Relaxed structures from a DFT study of these cases:
- bis(ethylcyclopentadienyl)ruthenium adsorbed on a full inhibitor layer of butanoic acid (bound by nPrCOOH → C4H7O2* + ½ H2; 6.3 per nm²) on bare Ru(0001)
- the reaction Ru(EtCp)2 → C14H17Ru* + H* (by C-H scission; Ru(EtCp)2 = bis(ethylcyclopentadienyl)ruthenium) at a full inhibitor layer of butanoic acid (bound by nPrCOOH → C4H7O2* + ½ H2; 6.3 per nm²) on bare Ru(0001)
- the reaction [C4H7O2]* + Ru(EtCp)2 → EtCp* + [C4H7O2]Ru(EtCp)* (Ru(EtCp)2 = bis(ethylcyclopentadienyl)ruthenium) at a full inhibitor layer of butanoic acid (bound by nPrCOOH → C4H7O2* + ½ H2; 6.3 per nm²) on bare Ru(0001)
- bis(ethylcyclopentadienyl)ruthenium adsorbed on a full inhibitor layer of butanoic acid (bound by nPrCOOH → C4H7O2* + ½ H2; 6.3 per nm²), less one molecule per cell, on bare Ru(0001)
- the reaction Ru(EtCp)2 → C14H17Ru* + H* (by C-H scission; Ru(EtCp)2 = bis(ethylcyclopentadienyl)ruthenium) at a full inhibitor layer of butanoic acid (bound by nPrCOOH → C4H7O2* + ½ H2; 6.3 per nm²), less one molecule per cell, on bare Ru(0001)
- the reaction [C4H7O2]* + Ru(EtCp)2 → EtCp* + [C4H7O2]Ru(EtCp)* (Ru(EtCp)2 = bis(ethylcyclopentadienyl)ruthenium) at a full inhibitor layer of butanoic acid (bound by nPrCOOH → C4H7O2* + ½ H2; 6.3 per nm²), less one molecule per cell, on bare Ru(0001)

They can include metastable forms and reference structures, such as a clean host or a free molecule. Learned potentials proposed many of the starting structures, and made any amorphous part.

A slab (C50H81O18Ru101), relaxed in r2SCAN+rVV10 with the first 50 atoms held:
250
Lattice="13.485 0 0 -6.7425 11.6784 0 0 0 32.5" pbc="T T F"
Ru 0 1.557 6
Ru 2.697 1.557 6
Ru 5.394 1.557 6
Ru 8.091 1.557 6
Ru 10.788 1.557 6
Ru -1.349 3.893 6
Ru 1.348 3.893 6
Ru 4.045 3.893 6
Ru 6.742 3.893 6
Ru 9.439 3.893 6
Ru -2.697 6.229 6
Ru 0 6.229 6
Ru 2.697 6.229 6
Ru 5.394 6.229 6
Ru 8.091 6.229 6
Ru -4.046 8.564 6
Ru -1.349 8.564 6
Ru 1.348 8.564 6
Ru 4.045 8.564 6
Ru 6.742 8.564 6
Ru -5.394 10.9 6
Ru -2.697 10.9 6
Ru 0 10.9 6
Ru 2.697 10.9 6
Ru 5.394 10.9 6
Ru 1.348 0.779 8.126
Ru 4.045 0.779 8.126
Ru 6.742 0.779 8.126
Ru 9.439 0.779 8.126
Ru 12.136 0.779 8.126
Ru 0 3.114 8.126
Ru 2.697 3.114 8.126
Ru 5.394 3.114 8.126
Ru 8.091 3.114 8.126
Ru 10.788 3.114 8.126
Ru -1.349 5.45 8.126
Ru 1.348 5.45 8.126
Ru 4.045 5.45 8.126
Ru 6.742 5.45 8.126
Ru 9.439 5.45 8.126
Ru -2.697 7.786 8.126
Ru 0 7.786 8.126
Ru 2.697 7.786 8.126
Ru 5.394 7.786 8.126
Ru 8.091 7.786 8.126
Ru -4.046 10.121 8.126
Ru -1.349 10.121 8.126
Ru 1.348 10.121 8.126
Ru 4.045 10.121 8.126
Ru 6.742 10.121 8.126
Ru 5.401 1.546 10.248
Ru 2.695 1.556 10.243
Ru 1.347 3.895 10.244
Ru 4.047 3.899 10.25
Ru 9.429 3.899 10.232
Ru -4.049 8.567 10.25
Ru -2.705 10.904 10.246
Ru 0.006 10.897 10.247
Ru 2.696 10.9 10.248
Ru 0.002 1.553 10.259
Ru 8.087 1.55 10.264
Ru 10.802 1.558 10.278
Ru -1.345 3.885 10.262
Ru 6.745 3.892 10.254
Ru -2.696 6.226 10.252
Ru 0.005 6.225 10.254
Ru 2.698 6.229 10.263
Ru 5.392 6.225 10.274
Ru 8.088 6.226 10.257
Ru -1.345 8.557 10.251
Ru 1.347 8.558 10.257
Ru 4.047 8.565 10.261
Ru 6.748 8.566 10.261
Ru -5.401 10.901 10.268
Ru 5.406 10.91 10.259
Ru 2.693 3.095 12.244
Ru 1.365 0.764 12.315
Ru 4.03 0.793 12.261
Ru 6.751 0.777 12.302
Ru 9.459 0.776 12.297
Ru 5.362 3.107 12.269
Ru 8.095 3.083 12.294
Ru 10.753 3.123 12.271
Ru 1.341 5.433 12.302
Ru 4.043 5.408 12.325
Ru 9.466 5.428 12.29
Ru -1.368 5.461 12.298
Ru 6.761 5.459 12.31
Ru -2.699 7.775 12.257
Ru 0.007 7.802 12.308
Ru 2.724 7.785 12.295
Ru 5.37 7.811 12.301
Ru 8.096 7.763 12.294
Ru -4.022 10.103 12.302
Ru -1.377 10.135 12.271
Ru 1.347 10.108 12.292
Ru 4.05 10.13 12.265
Ru 6.753 10.147 12.325
Ru 12.022 0.749 12.41
Ru 0.055 3.13 12.352
H 12.128 2.343 13.206
O 5.018 3.064 14.314
O 8.047 7.558 14.341
O 2.934 7.79 14.349
O -1.561 10.213 14.335
C 10.964 0.437 14.357
O 1.341 0.612 14.397
H 9.843 0.588 14.357
O 6.829 0.945 14.371
O 8.011 2.857 14.359
O 0.403 3.26 14.436
O 1.263 5.323 14.369
O 9.682 5.252 14.37
O -1.571 5.483 14.389
O 6.863 5.646 14.375
O 5.169 7.95 14.385
O 0.113 8.042 14.371
O -3.783 9.92 14.392
O 1.281 9.971 14.351
O 6.842 10.413 14.401
O 4.012 5.061 14.47
H 4.341 11.066 14.677
C 7.301 1.978 14.928
C 4.362 3.951 14.946
C 7.44 6.62 14.932
C 4.046 7.795 14.945
C 0.691 9.017 14.934
C -2.657 10.064 14.943
C 0.765 4.343 14.98
C -2.693 5.373 14.959
C -6.005 11.342 14.974
H 11.282 2.418 15.182
H 12.616 1.347 15.451
C 11.529 1.388 15.468
H 4.99 0.432 16.079
H 2.904 3.068 16.12
H -1.859 7.462 16.243
C 3.898 3.491 16.311
H -3.592 7.457 16.348
H 3.296 0.47 16.437
C 7.015 2.162 16.389
H 8.078 4.015 16.393
H 6.38 4.176 16.399
H 1.428 6.373 16.365
C 7.423 6.694 16.436
C 4.012 7.556 16.422
H 6.669 8.663 16.44
C 0.711 9.015 16.434
C -2.583 10.198 16.434
C 0.607 4.442 16.483
C -2.711 5.509 16.452
H 8.379 8.588 16.55
C -5.926 11.259 16.471
H 6.005 1.814 16.56
H 4.509 2.64 16.59
H -0.262 6.376 16.591
H 3.085 7.03 16.626
C 4.233 0.011 16.743
H 4.829 6.878 16.652
H 1.571 8.408 16.725
H -5.07 10.609 16.653
H 0.024 11.024 16.703
C 10.963 1.151 16.849
H 9.395 2.689 16.796
H -0.311 3.911 16.752
H 8.272 6.119 16.811
H 6.537 6.175 16.798
C -2.698 7.006 16.777
H -0.159 8.457 16.782
H -1.688 9.699 16.795
H 6.7 10.682 16.801
H 1.786 1.456 16.887
H 7.646 1.461 16.929
C 7.182 3.597 16.852
H 1.406 3.861 16.946
H -1.839 5.014 16.87
H 9.889 5.025 16.868
C 0.643 5.888 16.943
C 7.473 8.12 16.932
H -3.446 9.736 16.912
H 1.743 10.847 16.885
H 3.369 9.519 17.064
C 0.79 10.366 17.116
H 3.111 5.256 17.224
H 5.079 9.232 17.213
C 0.984 0.842 17.3
H 0.084 1.458 17.274
C 9.816 1.849 17.318
C 4.106 8.764 17.337
C 3.848 4.493 17.449
H 4.809 5.005 17.527
C 11.233 0.142 17.83
H 5.312 11.13 17.825
C 4.55 0.304 18.208
C -2.606 7.279 18.271
H 5.62 0.436 18.366
C 7.203 3.788 18.364
C 0.846 6.129 18.43
C 7.398 8.228 18.445
C 9.301 1.201 18.486
H -2.802 8.327 18.504
H 4.046 1.204 18.553
H 6.966 4.82 18.636
C 0.619 10.18 18.619
C 1.278 0.443 18.74
H -1.614 7.038 18.657
H 0.787 7.197 18.651
C 10.187 0.133 18.802
H 2.599 3.281 18.758
H 8.187 3.565 18.782
C 3.538 3.842 18.789
H 1.821 5.782 18.77
H -3.331 6.677 18.825
H 6.526 7.705 18.839
C 3.912 8.321 18.784
H 7.333 9.269 18.772
H -0.33 9.685 18.844
H -4.664 11.382 18.785
H 6.476 3.144 18.865
H 8.278 7.79 18.919
H -2.513 11.166 18.859
H 8.407 1.464 19.027
Ru 11.195 2.008 19.007
H -1.822 4.897 18.966
H 0.102 5.633 19.048
H 4.518 7.438 19.004
H 2.875 8.042 18.972
H 1.418 9.556 19.024
H 4.325 3.148 19.081
H 0.362 3.309 19.097
H 0.39 0.002 19.197
H 0.636 11.123 19.164
H 1.576 1.292 19.356
H 4.193 9.098 19.495
C -1.698 4.031 19.59
H 3.451 4.588 19.581
H 3.342 11.124 19.628
C -0.55 3.186 19.658
C 10.816 3.538 20.506
C -0.821 2.167 20.618
H 9.839 3.966 20.677
H -0.151 1.381 20.925
C 11.349 2.372 21.144
H 8.868 1.014 21.272
H 11.146 0.56 22.217
C 9.203 1.496 22.192
C 10.724 1.569 22.241
H 8.754 2.491 22.23
H 8.815 0.927 23.037
H 11.031 2.003 23.201

A slab (C36H63O18Ru100), relaxed in r2SCAN+rVV10 with the first 50 atoms held:
217
Lattice="13.485 0 0 -6.7425 11.6784 0 0 0 27.5" pbc="T T F"
Ru 0 1.557 6
Ru 2.697 1.557 6
Ru 5.394 1.557 6
Ru 8.091 1.557 6
Ru 10.788 1.557 6
Ru -1.349 3.893 6
Ru 1.348 3.893 6
Ru 4.045 3.893 6
Ru 6.742 3.893 6
Ru 9.439 3.893 6
Ru -2.697 6.229 6
Ru 0 6.229 6
Ru 2.697 6.229 6
Ru 5.394 6.229 6
Ru 8.091 6.229 6
Ru -4.046 8.564 6
Ru -1.349 8.564 6
Ru 1.348 8.564 6
Ru 4.045 8.564 6
Ru 6.742 8.564 6
Ru -5.394 10.9 6
Ru -2.697 10.9 6
Ru 0 10.9 6
Ru 2.697 10.9 6
Ru 5.394 10.9 6
Ru 1.348 0.779 8.126
Ru 4.045 0.779 8.126
Ru 6.742 0.779 8.126
Ru 9.439 0.779 8.126
Ru 12.136 0.779 8.126
Ru 0 3.114 8.126
Ru 2.697 3.114 8.126
Ru 5.394 3.114 8.126
Ru 8.091 3.114 8.126
Ru 10.788 3.114 8.126
Ru -1.349 5.45 8.126
Ru 1.348 5.45 8.126
Ru 4.045 5.45 8.126
Ru 6.742 5.45 8.126
Ru 9.439 5.45 8.126
Ru -2.697 7.786 8.126
Ru 0 7.786 8.126
Ru 2.697 7.786 8.126
Ru 5.394 7.786 8.126
Ru 8.091 7.786 8.126
Ru -4.046 10.121 8.126
Ru -1.349 10.121 8.126
Ru 1.348 10.121 8.126
Ru 4.045 10.121 8.126
Ru 6.742 10.121 8.126
Ru 0.003 1.555 10.249
Ru 2.696 1.558 10.249
Ru 8.086 1.554 10.248
Ru 9.44 3.897 10.245
Ru 4.042 8.564 10.247
Ru 5.401 1.547 10.253
Ru 10.789 1.558 10.255
Ru -1.343 3.887 10.261
Ru 1.343 3.89 10.25
Ru 4.045 3.897 10.255
Ru 6.743 3.892 10.257
Ru -2.697 6.227 10.256
Ru 0.004 6.229 10.258
Ru 2.7 6.232 10.259
Ru 5.394 6.222 10.271
Ru 8.09 6.224 10.262
Ru -4.05 8.568 10.251
Ru -1.343 8.563 10.259
Ru 1.345 8.563 10.267
Ru 6.746 8.565 10.261
Ru -5.401 10.899 10.265
Ru -2.703 10.905 10.251
Ru 0.007 10.899 10.261
Ru 2.695 10.901 10.253
Ru 5.398 10.896 10.256
Ru 1.343 0.773 12.319
Ru 4.035 0.799 12.266
Ru 6.766 0.787 12.321
Ru 9.483 0.771 12.271
Ru 12.083 0.789 12.272
Ru 0.003 3.106 12.332
Ru 2.693 3.09 12.255
Ru 5.366 3.109 12.288
Ru 8.11 3.085 12.291
Ru 10.79 3.072 12.27
Ru 1.346 5.427 12.291
Ru 4.046 5.407 12.323
Ru 9.47 5.432 12.299
Ru -1.369 5.459 12.296
Ru 6.768 5.464 12.319
Ru -2.701 7.785 12.262
Ru 0 7.805 12.319
Ru 2.721 7.781 12.301
Ru 5.361 7.806 12.298
Ru 8.094 7.77 12.295
Ru -4.033 10.116 12.296
Ru -1.389 10.146 12.296
Ru 1.353 10.115 12.316
Ru 6.727 10.145 12.319
Ru 4.041 10.167 12.273
O 8.124 2.878 14.338
O 1.287 5.254 14.337
O 8.027 7.618 14.347
O 1.19 0.632 14.397
O 6.942 0.97 14.409
O 5.16 3.144 14.351
O 0.17 3.307 14.418
O 4.058 5.097 14.442
O 9.694 5.327 14.381
O -1.561 5.544 14.38
O 6.89 5.678 14.392
O 2.908 7.756 14.367
O 5.146 7.898 14.37
O 0.049 8.046 14.395
O -3.86 10.033 14.369
O 1.22 9.967 14.378
O -1.634 10.306 14.381
O 6.703 10.431 14.404
C 7.419 6.684 14.944
C 4.02 7.888 14.945
C 7.523 1.95 14.951
C 4.522 4.051 14.967
C 0.691 4.329 14.952
C -2.68 5.46 14.962
C 0.596 9.036 14.961
C -2.758 10.23 14.953
C -6.209 11.4 14.979
H 3.043 10.105 15.941
H 4.78 10.167 15.904
H 3.019 0.735 16.129
H 4.763 0.785 16.21
H -3.648 7.563 16.245
H -1.911 7.635 16.232
H -0.591 1.721 16.436
H 3.315 3.121 16.382
C 4.232 3.726 16.413
C 7.331 6.794 16.443
C 3.995 8.239 16.402
H 6.631 8.806 16.42
C -2.809 10.493 16.426
C 7.575 2.029 16.457
H 8.601 3.884 16.465
C 0.637 4.462 16.454
C -2.697 5.655 16.45
H -0.163 6.436 16.455
H 1.555 6.381 16.477
C 0.517 9.107 16.467
C 3.936 9.77 16.473
H -0.183 11.122 16.532
C -6.336 11.506 16.481
H 6.89 4.048 16.636
C 3.88 0.325 16.666
H 1.128 1.825 16.668
H 6.411 6.297 16.748
C -2.759 7.158 16.73
H 8.327 8.675 16.69
H 8.429 1.419 16.777
H 5.01 3.044 16.757
H -0.25 3.937 16.812
H -0.381 8.579 16.786
H -3.698 10.018 16.841
H 6.316 10.888 16.807
H 1.513 10.967 16.836
H 6.688 1.547 16.871
H 1.489 3.918 16.875
H -1.803 5.225 16.897
H 9.919 5.16 16.88
C 0.672 5.908 16.912
H 8.142 6.198 16.873
H 3.124 7.793 16.882
H 4.888 7.867 16.897
H 1.351 8.521 16.859
H -1.935 10.067 16.914
H -5.437 11.061 16.919
C 0.246 1.258 16.967
C 7.739 3.448 16.968
C 7.374 8.221 16.961
H 3.23 5.508 17.058
C 0.551 10.506 17.051
H 4.95 5.522 17.322
C 4.067 4.886 17.374
C 3.945 10.288 17.902
H 3.825 11.374 17.93
C 3.794 0.636 18.152
C -2.762 7.446 18.223
H 3.612 1.695 18.336
C 0.656 6.037 18.426
H -2.974 8.495 18.439
H 4.879 10.039 18.411
C 0.037 1.346 18.472
C 7.887 3.509 18.479
C 7.156 8.293 18.465
H 3.13 9.849 18.482
H 2.978 0.075 18.617
C 0.304 10.489 18.553
H 4.715 0.359 18.669
H -3.521 6.845 18.73
H 0.638 7.084 18.739
H -1.799 7.2 18.673
H 6.176 7.896 18.749
H 12.602 0.841 18.776
H -0.031 2.386 18.801
H 8.794 2.995 18.809
C 3.888 4.413 18.81
H 7.94 4.541 18.837
H 7.212 9.323 18.828
H -0.681 10.079 18.793
H 2.986 3.805 18.926
H -0.223 5.548 18.858
H 1.535 5.572 18.874
H 0.863 0.883 19.017
H 7.041 3.031 18.983
H 7.908 7.712 19.005
H 0.363 11.493 18.981
H 4.738 3.802 19.127
H 1.04 9.868 19.07
H 3.81 5.256 19.5
